Relaxed surfaces of FeNbO4 (P21/c)

Miller indices refer to the conventional cell with roughly a = 6.1 Å, b = 4.7 Å, c = 5.6 Å, beta = 123.0°. A slab's termination, or an adsorbate's site, needn't be the most stable one. Unless it was free, the lattice is the bulk crystal's, which may come from another functional.

A (011) slab (16 Fe, 16 Nb and 64 O atoms), relaxed in r2SCAN+U:
96
Lattice="7.3213 0 0 2.2309 11.0279 0 0 0 27.3789" pbc="T T F"
O 3.062 1.338 7.204
O 7.838 6.852 7.204
O 1.741 4.119 7.306
O 6.517 9.633 7.306
Nb 3.663 0.012 8.278
Nb 1.117 5.526 8.278
O 5.561 0.768 8.545
O 0.508 1.82 8.506
Fe 2.417 2.695 8.456
O 4.273 3.639 8.514
O 6.563 4.661 8.518
O 3.016 6.282 8.545
O 5.284 7.334 8.506
Fe 7.193 8.209 8.456
O 9.049 9.153 8.514
O 4.018 10.175 8.518
Fe 6.041 2.72 8.903
Nb 4.81 5.487 8.896
Fe 3.496 8.234 8.903
Nb 2.265 11.001 8.896
O 3.054 1.332 9.842
O 7.83 6.846 9.842
O 1.735 4.091 9.896
O 6.511 9.605 9.896
O 4.825 5.471 10.729
O 2.28 10.985 10.729
O 6.031 2.732 10.769
O 3.485 8.246 10.769
Fe 3.048 1.336 11.743
Nb 1.737 4.093 11.741
Fe 7.824 6.85 11.743
Nb 6.513 9.607 11.741
O 4.872 0.445 11.968
O 1.217 2.211 11.978
O 3.594 3.314 11.974
O 7.246 4.889 11.978
O 2.327 5.959 11.968
O 5.993 7.725 11.978
O 8.37 8.828 11.974
O 4.701 10.403 11.978
Fe 6.676 1.356 12.082
Fe 4.13 6.869 12.082
Nb 5.426 4.063 12.28
Nb 2.881 9.577 12.28
O 4.802 5.448 13.349
O 2.257 10.962 13.349
O 6.05 2.713 13.401
O 3.505 8.226 13.401
O 3.027 1.335 14.03
O 1.779 4.07 13.978
O 7.803 6.849 14.03
O 6.555 9.584 13.978
Nb 2.403 2.72 15.099
Nb 7.179 8.234 15.099
Fe 1.153 5.427 15.297
Fe 5.929 10.941 15.297
O 5.502 0.824 15.41
O 0.583 1.894 15.401
O 4.235 3.469 15.405
O 6.612 4.572 15.401
O 2.957 6.338 15.41
O 5.359 7.408 15.401
O 9.011 8.983 15.405
O 4.067 10.086 15.401
Nb 6.092 2.69 15.638
Fe 4.781 5.446 15.636
Nb 3.547 8.204 15.638
Fe 2.235 10.96 15.636
O 1.798 4.051 16.61
O 6.574 9.565 16.61
O 3.004 1.311 16.65
O 7.78 6.825 16.65
O 6.094 2.692 17.483
O 4.775 5.451 17.537
O 3.548 8.206 17.483
O 2.23 10.965 17.537
Nb 3.019 1.296 18.483
Fe 1.788 4.062 18.476
Nb 7.795 6.81 18.483
Fe 6.564 9.576 18.476
O 4.813 0.501 18.834
O 2.268 6.015 18.834
O 1.266 2.121 18.861
O 3.556 3.144 18.865
Fe 5.412 4.088 18.923
O 7.321 4.962 18.873
O 6.042 7.635 18.861
O 8.333 8.658 18.865
Fe 2.867 9.602 18.923
O 4.776 10.476 18.873
Nb 6.712 1.256 19.101
Nb 4.166 6.77 19.101
O 6.088 2.664 20.073
O 3.543 8.178 20.073
O 4.767 5.445 20.175
O 2.222 10.959 20.175
